Relaxed structures: P213 PtAl(110) on Fm-3m SnF3(110)

3 cells of PtAl(110) on 2 of SnF3(110), with [1-11] along [001]; the film is strained by +2.9% and +2.9% in the plane and −2.3% along its normal. The learned potential PET-MAD placed the film on the substrate, for up to three pairs of terminations. DFT then relaxed up to 6 Å on each side of the interface, with the rest of the substrate held and the rest of the film rigid, and the same atoms of each slab alone.

The interface (48 Al, 72 F, 48 Pt and 24 Sn atoms), relaxed in r2SCAN+rVV10:
192
Lattice="0 8.6826 0 -12.279 0 0 0 0 44.8" pbc="T T F"
F -10.685 0.111 7.076
F -7.738 0.104 7.059
F -4.546 0.111 7.076
F -1.598 0.104 7.059
Sn -9.21 4.087 7.975
Sn -3.07 4.087 7.975
F -9.21 6.513 8.101
F -3.071 6.513 8.101
Sn -9.205 8.507 8.24
Sn -3.066 8.507 8.24
F -9.194 1.728 8.868
F -3.055 1.728 8.868
F -7.561 4.35 9.16
F -1.422 4.35 9.16
F -10.459 4.379 9.574
F -4.319 4.379 9.574
F -10.671 8.11 9.728
F -7.729 8.113 9.719
F -4.531 8.11 9.728
F -1.589 8.113 9.719
F -12.27 1.576 10.434
F -6.13 1.576 10.434
Sn -12.253 4.064 10.924
Sn -6.113 4.064 10.924
Sn -12.276 8.391 10.96
Sn -6.136 8.391 10.96
F -6.141 6.446 11.187
F -0.001 6.446 11.187
F -10.877 0 12.344
F -7.542 0 12.344
F -4.737 0 12.344
F -1.402 0 12.344
F -10.612 4.341 12.609
F -7.807 4.341 12.609
F -4.472 4.341 12.609
F -1.667 4.341 12.609
Sn -9.209 0 14.011
Sn -3.07 0 14.011
F -9.209 2.358 14.011
F -3.07 2.358 14.011
Sn -9.209 4.341 14.011
Sn -3.07 4.341 14.011
F -9.209 6.324 14.011
F -3.07 6.324 14.011
F -10.612 4.341 15.413
F -7.807 4.341 15.413
F -4.472 4.341 15.413
F -1.667 4.341 15.413
F -10.877 0 15.679
F -7.542 0 15.679
F -4.737 0 15.679
F -1.402 0 15.679
Sn -6.139 0 17.081
Sn 0 0 17.081
F -6.139 1.983 17.081
F 0 1.983 17.081
Sn -6.139 4.341 17.081
Sn 0 4.341 17.081
F -6.139 6.699 17.081
F 0 6.699 17.081
F -10.877 0 18.483
F -7.542 0 18.483
F -4.737 0 18.483
F -1.402 0 18.483
F -10.612 4.341 18.748
F -7.807 4.341 18.748
F -4.472 4.341 18.748
F -1.667 4.341 18.748
F -3.089 2.042 19.503
F -9.229 6.453 19.93
Sn -3.13 3.978 20.094
Sn -9.122 4.461 20.14
Sn -9.103 0.072 20.204
Sn -3.028 8.679 20.198
F -9.135 2.478 20.251
F -2.978 5.821 20.7
F -4.726 3.594 21.179
F -7.492 4.694 21.231
F -1.267 0.72 21.386
F -1.979 3.369 21.559
F -10.243 4.59 21.719
F -7.782 0.016 22.008
F -5.113 0.524 22.032
Sn -0.167 5.006 21.974
F -11.957 3 22.578
F -6.931 2.641 22.742
Sn -5.94 4.49 22.978
Sn -0.986 1.494 23.318
F -11.272 6.365 23.267
F -11.327 0.418 23.486
Sn -6.472 0.713 23.479
F -4.23 2.623 23.487
F -8.067 5.636 23.501
F -1.087 7.831 23.721
F -1.327 4.83 23.833
F -5.52 7.29 23.932
Al -11.766 7.6 24.414
Al -3.944 2.727 25.162
Al -8.152 5.585 25.192
Al -1.316 4.606 25.6
Al -5.355 7.299 25.679
Al -9.613 1.544 25.75
Pt -1.575 2.055 25.753
Pt -5.675 4.603 25.776
Pt -9.674 7.504 25.9
Pt -7.212 0.619 26.036
Pt -11.281 3.462 26.281
Pt -3.021 6.477 26.322
Pt -4.082 0.658 26.579
Pt -8.256 3.514 26.58
Pt -12.213 6.452 26.586
Al -1.662 8.462 27.087
Pt -11.499 0.703 27.223
Al -5.84 2.55 27.16
Al -9.91 5.418 27.247
Pt -3.265 3.729 27.319
Pt -7.239 6.587 27.29
Al -4.832 5.679 27.929
Al -0.759 2.749 27.958
Al -8.886 8.55 27.958
Al -10.008 2.731 28.332
Al -1.755 5.672 28.319
Al -5.865 8.558 28.267
Al -3.443 1.663 28.932
Pt -7.547 1.841 28.901
Al -7.522 4.546 28.906
Al -11.62 7.458 28.946
Pt -11.67 4.756 28.963
Pt -3.45 7.676 28.957
Pt -1.019 0.745 29.525
Pt -5.13 3.642 29.518
Pt -9.194 6.523 29.519
Pt -10.259 0.75 29.954
Pt -2.081 3.652 29.98
Pt -6.159 6.547 29.978
Pt -5.269 0.791 30.607
Al -11.885 2.752 30.581
Pt -9.361 3.686 30.607
Al -3.699 5.646 30.581
Pt -1.175 6.58 30.607
Al -7.792 8.54 30.581
Al -6.936 2.768 31.209
Al -11.029 5.662 31.209
Al -2.843 8.556 31.209
Al -3.862 2.77 31.657
Al -7.955 5.664 31.657
Al -12.048 8.559 31.657
Al -9.59 1.676 32.287
Pt -1.434 1.862 32.256
Al -1.404 4.571 32.287
Pt -5.527 4.756 32.256
Al -5.497 7.465 32.287
Pt -9.62 7.65 32.256
Pt -7.161 0.778 32.871
Pt -11.254 3.672 32.871
Pt -3.068 6.567 32.871
Pt -4.097 0.803 33.332
Pt -8.19 3.697 33.332
Pt -0.004 6.591 33.332
Pt -11.432 0.798 33.948
Pt -3.246 3.692 33.948
Pt -7.339 6.587 33.948
Al -5.738 2.785 33.966
Al -9.831 5.679 33.966
Al -1.645 8.573 33.966
Al -0.822 2.731 34.566
Al -4.915 5.625 34.566
Al -9.008 8.52 34.566
Al -9.979 2.768 34.944
Al -1.793 5.662 34.944
Al -5.886 8.557 34.944
Pt -7.576 1.873 35.47
Pt -11.669 4.767 35.47
Pt -3.483 7.662 35.47
Al -3.436 1.798 35.787
Al -7.529 4.692 35.787
Al -11.622 7.586 35.787
Pt -1.02 0.815 36.394
Pt -5.113 3.709 36.394
Pt -9.206 6.603 36.394
Pt -10.1 0.81 36.611
Pt -1.914 3.704 36.611
Pt -6.006 6.598 36.611
Pt -5.342 0.79 37.213
Al -11.837 2.716 37.153
Pt -9.435 3.684 37.213
Al -3.651 5.611 37.153
Pt -1.249 6.579 37.213
Al -7.744 8.505 37.153
Al -7.011 2.73 37.707
Al -11.104 5.624 37.707
Al -2.918 8.518 37.707

The strained slab of P213 PtAl(110) alone (48 Al and 48 Pt atoms), relaxed in r2SCAN+rVV10:
96
Lattice="0 8.6826 0 -12.279 0 0 0 0 25.6" pbc="T T F"
Al -3.83 2.875 6.511
Al -7.923 5.769 6.511
Al -12.016 8.664 6.511
Pt -1.442 1.882 7.039
Pt -5.535 4.776 7.039
Pt -9.628 7.67 7.039
Al -9.476 1.61 7.099
Al -1.29 4.505 7.099
Al -5.383 7.399 7.099
Pt -7.135 0.608 7.632
Pt -11.228 3.502 7.632
Pt -3.042 6.396 7.632
Pt -4.078 0.743 7.883
Pt -8.171 3.637 7.883
Pt -12.264 6.532 7.883
Al -5.825 2.659 8.489
Al -9.918 5.553 8.489
Al -1.732 8.447 8.489
Pt -11.385 0.76 8.772
Pt -3.199 3.655 8.772
Pt -7.292 6.549 8.772
Al -0.751 2.735 9.287
Al -4.844 5.629 9.287
Al -8.937 8.523 9.287
Al -9.941 2.783 9.672
Al -1.755 5.678 9.672
Al -5.848 8.572 9.672
Al -3.443 1.619 10.296
Pt -7.57 1.85 10.293
Al -7.536 4.513 10.296
Pt -11.663 4.744 10.293
Al -11.629 7.407 10.296
Pt -3.477 7.638 10.293
Pt -1.026 0.729 10.888
Pt -5.119 3.623 10.888
Pt -9.212 6.518 10.888
Pt -10.239 0.732 11.371
Pt -2.052 3.627 11.371
Pt -6.146 6.521 11.371
Al -11.87 2.73 11.948
Al -3.684 5.625 11.948
Al -7.777 8.519 11.948
Pt -5.253 0.77 11.974
Pt -9.347 3.664 11.974
Pt -1.161 6.558 11.974
Al -6.921 2.746 12.576
Al -11.014 5.64 12.576
Al -2.828 8.534 12.576
Al -3.847 2.748 13.024
Al -7.94 5.643 13.024
Al -12.033 8.537 13.024
Pt -1.419 1.84 13.623
Pt -5.512 4.734 13.623
Pt -9.605 7.629 13.623
Al -9.575 1.655 13.654
Al -1.389 4.549 13.654
Al -5.482 7.443 13.654
Pt -7.146 0.756 14.237
Pt -11.239 3.651 14.237
Pt -3.053 6.545 14.237
Pt -4.082 0.781 14.698
Pt -8.175 3.676 14.698
Pt -12.268 6.57 14.698
Pt -11.417 0.776 15.315
Al -5.723 2.763 15.333
Pt -3.231 3.671 15.315
Al -9.816 5.657 15.333
Pt -7.324 6.565 15.315
Al -1.63 8.551 15.333
Al -0.807 2.71 15.933
Al -4.9 5.604 15.933
Al -8.993 8.498 15.933
Al -9.964 2.747 16.311
Al -1.778 5.641 16.311
Al -5.871 8.535 16.311
Pt -7.561 1.851 16.837
Pt -11.654 4.746 16.837
Pt -3.468 7.64 16.837
Al -3.421 1.776 17.154
Al -7.514 4.67 17.154
Al -11.607 7.564 17.154
Pt -1.005 0.793 17.761
Pt -5.098 3.687 17.761
Pt -9.191 6.581 17.761
Pt -10.085 0.788 17.978
Pt -1.899 3.683 17.978
Pt -5.992 6.577 17.978
Al -11.822 2.695 18.52
Al -3.636 5.589 18.52
Al -7.729 8.483 18.52
Pt -5.327 0.768 18.58
Pt -9.42 3.663 18.58
Pt -1.234 6.557 18.58
Al -6.996 2.708 19.074
Al -11.089 5.602 19.074
Al -2.903 8.497 19.074

The interface (48 Al, 72 F, 48 Pt and 24 Sn atoms), relaxed in r2SCAN+rVV10:
192
Lattice="0 8.6826 0 -12.279 0 0 0 0 44.8" pbc="T T F"
F -10.685 0.111 7.193
F -7.738 0.104 7.177
F -4.546 0.111 7.193
F -1.598 0.104 7.177
Sn -9.21 4.087 8.093
Sn -3.07 4.087 8.093
F -9.21 6.513 8.218
F -3.071 6.513 8.218
Sn -9.205 8.507 8.357
Sn -3.066 8.507 8.357
F -9.194 1.728 8.986
F -3.055 1.728 8.986
F -7.561 4.35 9.278
F -1.422 4.35 9.278
F -10.459 4.379 9.691
F -4.319 4.379 9.691
F -10.671 8.11 9.845
F -7.729 8.113 9.836
F -4.531 8.11 9.845
F -1.589 8.113 9.836
F -12.27 1.576 10.551
F -6.13 1.576 10.551
Sn -12.253 4.064 11.042
Sn -6.113 4.064 11.042
Sn -12.276 8.391 11.077
Sn -6.136 8.391 11.077
F -6.141 6.446 11.305
F -0.001 6.446 11.305
F -10.877 0 12.461
F -7.542 0 12.461
F -4.737 0 12.461
F -1.402 0 12.461
F -10.612 4.341 12.726
F -7.807 4.341 12.726
F -4.472 4.341 12.726
F -1.667 4.341 12.726
Sn -9.209 0 14.129
Sn -3.07 0 14.129
F -9.209 2.358 14.129
F -3.07 2.358 14.129
Sn -9.209 4.341 14.129
Sn -3.07 4.341 14.129
F -9.209 6.324 14.129
F -3.07 6.324 14.129
F -10.612 4.341 15.531
F -7.807 4.341 15.531
F -4.472 4.341 15.531
F -1.667 4.341 15.531
F -10.877 0 15.796
F -7.542 0 15.796
F -4.737 0 15.796
F -1.402 0 15.796
Sn -6.139 0 17.198
Sn 0 0 17.198
F -6.139 1.983 17.198
F 0 1.983 17.198
Sn -6.139 4.341 17.198
Sn 0 4.341 17.198
F -6.139 6.699 17.198
F 0 6.699 17.198
F -10.877 0 18.601
F -7.542 0 18.601
F -4.737 0 18.601
F -1.402 0 18.601
F -10.612 4.341 18.866
F -7.807 4.341 18.866
F -4.472 4.341 18.866
F -1.667 4.341 18.866
F -9.069 2.07 19.883
F -3.192 6.55 19.904
Sn -9.179 4.026 20.235
Sn -3.124 4.579 20.243
Sn -9.166 8.456 20.186
Sn -3.015 0.065 20.315
F -2.95 2.696 20.682
F -9.218 5.901 20.736
F -7.254 0.148 21.256
F -10.618 3.502 21.488
F -4.727 4.753 21.505
F -7.686 3.839 21.592
F -1.908 5.074 21.71
F -0.91 8.221 21.931
F -4.536 8.345 21.904
F -10.498 0.117 22.084
F -11.713 5.873 22.121
F -5.599 2.264 22.351
Sn -0.181 3.946 22.645
F -6.358 6.567 22.799
Sn -6.242 8.608 22.977
Sn -6.079 4.103 23.058
Sn -11.776 7.684 23.201
F -3.828 3.887 23.916
F -9.717 3.54 23.986
F -1.611 6.527 24.037
F -0.672 0.716 24.477
F -8.833 6.194 24.549
Pt -7.459 1.117 25.05
Pt -3.702 7.218 25.133
Pt -11.883 3.934 25.209
Al -9.077 2.955 25.451
Al -1.065 5.831 25.548
Al -4.103 3.518 25.607
Pt -6.614 3.987 25.636
Pt -11.008 7.126 25.612
Pt -2.975 1.303 25.728
Al -5.255 0.218 25.762
Al -0.057 0.45 26.104
Al -8.149 6.023 26.087
Al -9.378 0.274 26.46
Al -5.37 6.092 26.532
Al -1.426 3.18 26.579
Pt -10.903 2.221 27.119
Pt -2.933 5.175 27.112
Pt -7.062 7.949 27.246
Al -6.975 2.057 27.306
Al -11.084 5.011 27.294
Al -2.924 7.9 27.329
Pt -8.66 4.125 27.726
Pt -0.545 7.043 27.794
Pt -4.581 1.249 27.964
Pt -1.452 1.184 28.189
Pt -5.59 4.049 28.236
Pt -9.72 6.961 28.174
Al -11.319 0.263 28.858
Pt -8.808 1.208 28.903
Al -3.177 3.219 28.858
Pt -0.625 4.106 28.895
Al -7.25 6.022 28.891
Pt -4.715 6.974 28.915
Al -6.38 0.292 29.525
Al -10.453 3.2 29.491
Al -2.276 6.094 29.504
Al -3.29 0.3 29.944
Al -7.407 3.207 29.912
Al -11.502 6.11 29.911
Pt -4.983 2.303 30.519
Pt -9.076 5.197 30.519
Pt -0.89 8.092 30.519
Al -0.859 2.118 30.55
Al -4.952 5.012 30.55
Al -9.045 7.906 30.55
Pt -10.708 1.225 31.172
Pt -2.522 4.119 31.172
Pt -6.615 7.013 31.172
Pt -7.652 1.204 31.587
Pt -11.745 4.098 31.587
Pt -3.559 6.992 31.587
Al -5.201 0.299 32.208
Pt -2.678 1.233 32.233
Al -9.294 3.193 32.208
Pt -6.771 4.127 32.233
Al -1.108 6.087 32.208
Pt -10.864 7.021 32.233
Al -0.24 0.314 32.817
Al -4.333 3.209 32.817
Al -8.426 6.103 32.817
Al -9.419 0.35 33.287
Al -1.233 3.244 33.287
Al -5.326 6.138 33.287
Al -6.986 2.089 33.935
Pt -11.088 2.311 33.919
Al -11.079 4.983 33.935
Pt -2.902 5.205 33.919
Al -2.893 7.877 33.935
Pt -6.995 8.099 33.919
Pt -4.562 1.197 34.505
Pt -8.655 4.091 34.505
Pt -0.469 6.986 34.505
Pt -1.541 1.225 34.868
Pt -5.634 4.12 34.868
Pt -9.727 7.014 34.868
Al -11.338 0.277 35.433
Al -3.152 3.171 35.433
Al -7.245 6.066 35.433
Pt -8.708 1.234 35.702
Pt -0.522 4.128 35.702
Pt -4.615 7.022 35.702
Al -6.344 0.36 36.372
Al -10.437 3.254 36.372
Al -2.251 6.149 36.372
Al -3.299 0.309 36.691
Al -7.392 3.204 36.691
Al -11.485 6.098 36.691
Pt -4.954 2.369 37.079
Pt -9.047 5.264 37.079
Pt -0.861 8.158 37.079
Al -0.854 2.093 37.222
Al -4.947 4.987 37.222
Al -9.04 7.882 37.222
Pt -10.834 1.101 37.612
Pt -2.648 3.996 37.612
Pt -6.741 6.89 37.612

The strained slab of P213 PtAl(110) alone (48 Al and 48 Pt atoms), relaxed in r2SCAN+rVV10:
96
Lattice="0 8.6826 0 -12.279 0 0 0 0 25.6" pbc="T T F"
Pt -7.571 1.342 6.572
Pt -11.664 4.237 6.571
Pt -3.478 7.131 6.571
Al -5.153 0.295 6.955
Al -9.246 3.189 6.955
Al -1.06 6.084 6.955
Pt -2.709 1.199 7.123
Pt -6.802 4.093 7.123
Pt -10.895 6.987 7.123
Al -0.223 0.314 7.485
Al -4.316 3.208 7.485
Al -8.409 6.102 7.485
Al -9.438 0.253 7.836
Al -1.252 3.147 7.836
Al -5.344 6.041 7.836
Pt -11.044 2.188 8.472
Pt -2.858 5.083 8.473
Pt -6.951 7.977 8.472
Al -6.953 2.119 8.75
Al -11.046 5.013 8.75
Al -2.86 7.907 8.75
Pt -4.564 1.262 9.31
Pt -8.657 4.156 9.31
Pt -0.471 7.05 9.31
Pt -1.478 1.219 9.683
Pt -5.571 4.113 9.683
Pt -9.664 7.008 9.683
Al -11.315 0.311 10.257
Pt -8.792 1.209 10.274
Al -3.129 3.205 10.257
Pt -0.606 4.103 10.274
Al -7.222 6.099 10.257
Pt -4.699 6.997 10.274
Al -6.382 0.273 10.885
Al -10.475 3.167 10.885
Al -2.289 6.061 10.885
Al -3.289 0.303 11.36
Al -7.382 3.197 11.36
Al -11.475 6.091 11.36
Pt -4.971 2.304 11.941
Pt -9.064 5.198 11.941
Pt -0.878 8.093 11.941
Al -0.847 2.119 11.972
Al -4.94 5.013 11.972
Al -9.033 7.907 11.972
Pt -10.696 1.226 12.594
Pt -2.51 4.12 12.594
Pt -6.603 7.014 12.594
Pt -7.64 1.205 13.008
Pt -11.733 4.099 13.008
Pt -3.547 6.993 13.008
Al -5.189 0.3 13.629
Al -9.283 3.194 13.629
Al -1.097 6.088 13.629
Pt -2.666 1.234 13.655
Pt -6.759 4.128 13.655
Pt -10.852 7.022 13.655
Al -0.228 0.315 14.239
Al -4.321 3.21 14.239
Al -8.414 6.104 14.239
Al -9.407 0.351 14.708
Al -1.221 3.245 14.708
Al -5.314 6.139 14.708
Pt -11.076 2.312 15.341
Pt -2.89 5.206 15.341
Pt -6.983 8.1 15.341
Al -6.974 2.09 15.356
Al -11.067 4.984 15.356
Al -2.881 7.878 15.356
Pt -4.55 1.198 15.926
Pt -8.643 4.092 15.926
Pt -0.457 6.987 15.926
Pt -1.529 1.226 16.289
Pt -5.622 4.12 16.289
Pt -9.715 7.015 16.289
Al -11.326 0.278 16.854
Al -3.14 3.172 16.854
Al -7.233 6.067 16.854
Pt -8.696 1.235 17.123
Pt -0.51 4.129 17.123
Pt -4.603 7.023 17.123
Al -6.332 0.361 17.793
Al -10.425 3.255 17.793
Al -2.239 6.149 17.793
Al -3.287 0.31 18.113
Al -7.38 3.205 18.113
Al -11.473 6.099 18.113
Pt -4.942 2.37 18.5
Pt -9.035 5.265 18.5
Pt -0.849 8.159 18.5
Al -0.842 2.094 18.643
Al -4.935 4.988 18.643
Al -9.028 7.883 18.643
Pt -10.822 1.103 19.033
Pt -2.636 3.997 19.033
Pt -6.729 6.891 19.033

The interface (48 Al, 72 F, 48 Pt and 24 Sn atoms), relaxed in r2SCAN+rVV10:
192
Lattice="0 8.6826 0 -12.279 0 0 0 0 44.8" pbc="T T F"
F -10.685 0.111 7.195
F -7.738 0.104 7.179
F -4.546 0.111 7.195
F -1.598 0.104 7.179
Sn -9.21 4.087 8.095
Sn -3.07 4.087 8.095
F -9.21 6.513 8.22
F -3.071 6.513 8.22
Sn -9.205 8.507 8.359
Sn -3.066 8.507 8.359
F -9.194 1.728 8.987
F -3.055 1.728 8.987
F -7.561 4.35 9.28
F -1.422 4.35 9.28
F -10.459 4.379 9.693
F -4.319 4.379 9.693
F -10.671 8.11 9.847
F -7.729 8.113 9.838
F -4.531 8.11 9.847
F -1.589 8.113 9.838
F -12.27 1.576 10.553
F -6.13 1.576 10.553
Sn -12.253 4.064 11.044
Sn -6.113 4.064 11.044
Sn -12.276 8.391 11.079
Sn -6.136 8.391 11.079
F -6.141 6.446 11.306
F -0.001 6.446 11.306
F -10.877 0 12.463
F -7.542 0 12.463
F -4.737 0 12.463
F -1.402 0 12.463
F -10.612 4.341 12.728
F -7.807 4.341 12.728
F -4.472 4.341 12.728
F -1.667 4.341 12.728
Sn -9.209 0 14.13
Sn -3.07 0 14.13
F -9.209 2.358 14.13
F -3.07 2.358 14.13
Sn -9.209 4.341 14.13
Sn -3.07 4.341 14.13
F -9.209 6.324 14.13
F -3.07 6.324 14.13
F -10.612 4.341 15.533
F -7.807 4.341 15.533
F -4.472 4.341 15.533
F -1.667 4.341 15.533
F -10.877 0 15.798
F -7.542 0 15.798
F -4.737 0 15.798
F -1.402 0 15.798
Sn -6.139 0 17.2
Sn 0 0 17.2
F -6.139 1.983 17.2
F 0 1.983 17.2
Sn -6.139 4.341 17.2
Sn 0 4.341 17.2
F -6.139 6.699 17.2
F 0 6.699 17.2
F -10.877 0 18.603
F -7.542 0 18.603
F -4.737 0 18.603
F -1.402 0 18.603
F -10.612 4.341 18.868
F -7.807 4.341 18.868
F -4.472 4.341 18.868
F -1.667 4.341 18.868
F -9.378 1.955 19.66
F -2.971 2.269 20.104
Sn -9.211 3.881 20.177
Sn -3.115 0.001 20.328
Sn -3.025 4.256 20.268
Sn -9.334 8.563 20.343
F -3.086 6.227 20.385
F -8.887 5.703 20.896
F -7.598 3.409 21.184
F -1.386 4.176 21.452
F -11.138 0.409 21.63
F -10.561 3.572 21.559
F -4.286 4.118 21.728
F -5.184 0.4 21.836
Sn -6.516 5.446 21.75
F -8.082 0.91 21.952
F -1.473 8.417 21.955
F -12.051 6.399 22.545
F -7.049 7.279 22.88
Sn -12.236 4.286 23.13
F -6.251 2.926 23.179
Sn -12.188 8.353 23.234
Sn -6.572 0.584 23.262
F -7.944 4.766 23.3
F -1.676 2.124 23.376
F -9.917 7.51 23.46
F -1.813 5.257 23.793
F -5.598 5.203 23.973
Al -6.801 4.021 24.434
Al -1.862 1.768 25.038
Al -9.893 7.322 25.168
Pt -1.836 7.941 25.344
Pt -10.033 4.754 25.39
Pt -6.046 1.545 25.612
Al -1.769 5.465 25.556
Pt -11.615 0.654 25.681
Pt -7.626 6.392 25.935
Pt -3.337 3.558 25.988
Pt -8.547 0.583 26.086
Pt -0.205 3.502 26.053
Pt -4.078 6.477 26.295
Al -10.096 2.543 26.569
Pt -7.67 3.588 26.699
Pt -11.826 6.447 26.717
Pt -3.587 0.757 26.79
Al -5.95 8.139 26.763
Al -5.162 2.753 27.482
Al -9.292 5.554 27.507
Al -0.983 8.462 27.496
Al -6.075 5.501 27.716
Al -2.014 2.719 27.816
Al -10.287 8.468 27.765
Al -7.79 1.587 28.38
Pt -11.878 1.767 28.413
Al -11.956 4.509 28.386
Pt -3.776 4.675 28.534
Al -3.642 7.392 28.483
Pt -7.844 7.584 28.5
Pt -9.504 3.553 29.014
Pt -5.378 0.687 29.067
Pt -1.244 6.492 29.092
Pt -2.332 0.721 29.48
Pt -6.484 3.603 29.493
Pt -10.541 6.514 29.476
Pt -9.627 0.742 30.106
Al -3.979 2.69 30.113
Pt -1.428 3.635 30.107
Al -8.074 5.57 30.111
Pt -5.545 6.519 30.111
Al -12.163 8.483 30.119
Al -11.296 2.72 30.716
Al -3.11 5.614 30.716
Al -7.203 8.508 30.716
Al -8.222 2.723 31.164
Al -0.036 5.617 31.164
Al -4.129 8.511 31.164
Al -1.671 1.629 31.794
Pt -5.795 1.815 31.763
Al -5.764 4.523 31.794
Pt -9.888 4.709 31.763
Al -9.857 7.417 31.794
Pt -1.702 7.603 31.763
Pt -11.52 0.736 32.416
Pt -3.334 3.63 32.416
Pt -7.427 6.525 32.416
Pt -8.467 0.736 32.81
Pt -0.281 3.63 32.81
Pt -4.374 6.525 32.81
Al -10.097 2.721 33.436
Al -1.911 5.615 33.436
Al -6.004 8.509 33.436
Pt -3.475 0.77 33.475
Pt -7.568 3.664 33.475
Pt -11.661 6.558 33.475
Al -5.174 2.743 34.084
Al -9.267 5.637 34.084
Al -1.081 8.531 34.084
Al -2.042 2.715 34.507
Al -6.135 5.609 34.507
Al -10.228 8.504 34.507
Al -7.771 1.652 35.077
Pt -11.934 1.819 35.054
Al -11.864 4.546 35.077
Pt -3.748 4.713 35.054
Al -3.678 7.44 35.077
Pt -7.841 7.607 35.054
Pt -5.37 0.801 35.814
Pt -9.463 3.695 35.814
Pt -1.277 6.589 35.814
Pt -2.217 0.706 36.312
Pt -6.31 3.6 36.312
Pt -10.403 6.494 36.312
Al -3.883 2.698 36.708
Al -7.976 5.592 36.708
Al -12.069 8.486 36.708
Pt -9.589 0.737 36.875
Pt -1.403 3.632 36.875
Pt -5.496 6.526 36.875
Al -11.289 2.676 37.286
Al -3.103 5.571 37.286
Al -7.196 8.465 37.286
Al -8.064 2.528 37.624
Al -12.156 5.423 37.624
Al -3.97 8.317 37.624

The strained slab of P213 PtAl(110) alone (48 Al and 48 Pt atoms), relaxed in r2SCAN+rVV10:
96
Lattice="0 8.6826 0 -12.279 0 0 0 0 25.6" pbc="T T F"
Al -1.629 1.596 6.616
Al -5.722 4.49 6.616
Al -9.815 7.385 6.616
Pt -5.887 1.966 6.742
Pt -9.98 4.86 6.742
Pt -1.794 7.755 6.742
Pt -11.497 0.599 7.141
Pt -3.311 3.494 7.141
Pt -7.404 6.388 7.141
Pt -8.438 0.652 7.479
Pt -0.251 3.546 7.479
Pt -4.345 6.441 7.479
Al -10.111 2.61 7.909
Al -1.925 5.505 7.909
Al -6.018 8.399 7.909
Pt -3.558 0.684 8.136
Pt -7.651 3.578 8.136
Pt -11.744 6.472 8.136
Al -5.068 2.677 8.841
Al -9.161 5.571 8.841
Al -0.975 8.466 8.841
Al -2.047 2.711 9.184
Al -6.14 5.605 9.184
Al -10.233 8.499 9.184
Al -7.811 1.593 9.764
Pt -11.9 1.781 9.816
Al -11.904 4.487 9.764
Pt -3.714 4.675 9.816
Al -3.718 7.381 9.764
Pt -7.807 7.569 9.816
Pt -5.399 0.677 10.392
Pt -9.492 3.572 10.392
Pt -1.306 6.466 10.392
Pt -2.344 0.705 10.835
Pt -6.437 3.599 10.835
Pt -10.53 6.494 10.835
Pt -9.611 0.734 11.488
Al -3.969 2.679 11.469
Pt -1.425 3.628 11.488
Al -8.062 5.573 11.469
Pt -5.518 6.522 11.488
Al -12.155 8.467 11.469
Al -11.283 2.714 12.069
Al -3.097 5.608 12.069
Al -7.19 8.502 12.069
Al -8.209 2.717 12.518
Al -0.023 5.611 12.518
Al -4.116 8.505 12.518
Al -1.658 1.623 13.147
Pt -5.782 1.809 13.116
Al -5.751 4.517 13.147
Pt -9.875 4.703 13.116
Al -9.844 7.411 13.147
Pt -1.689 7.597 13.116
Pt -11.507 0.73 13.769
Pt -3.321 3.624 13.769
Pt -7.414 6.519 13.769
Pt -8.454 0.73 14.163
Pt -0.268 3.624 14.163
Pt -4.361 6.519 14.163
Pt -3.462 0.764 14.829
Al -10.085 2.715 14.789
Pt -7.555 3.658 14.829
Al -1.899 5.609 14.789
Pt -11.648 6.552 14.829
Al -5.992 8.504 14.789
Al -5.162 2.737 15.437
Al -9.255 5.631 15.437
Al -1.068 8.525 15.437
Al -2.029 2.709 15.86
Al -6.122 5.604 15.86
Al -10.215 8.498 15.86
Al -7.758 1.646 16.431
Pt -11.922 1.813 16.407
Al -11.851 4.54 16.431
Pt -3.736 4.707 16.407
Al -3.665 7.434 16.431
Pt -7.829 7.601 16.407
Pt -5.357 0.795 17.168
Pt -9.45 3.689 17.168
Pt -1.264 6.583 17.168
Pt -2.204 0.7 17.666
Pt -6.297 3.594 17.666
Pt -10.39 6.488 17.666
Al -3.87 2.692 18.061
Al -7.963 5.586 18.061
Al -12.056 8.48 18.061
Pt -9.576 0.732 18.228
Pt -1.39 3.626 18.228
Pt -5.483 6.52 18.228
Al -11.276 2.67 18.64
Al -3.09 5.565 18.64
Al -7.183 8.459 18.64
Al -8.051 2.522 18.977
Al -12.144 5.417 18.977
Al -3.958 8.311 18.977
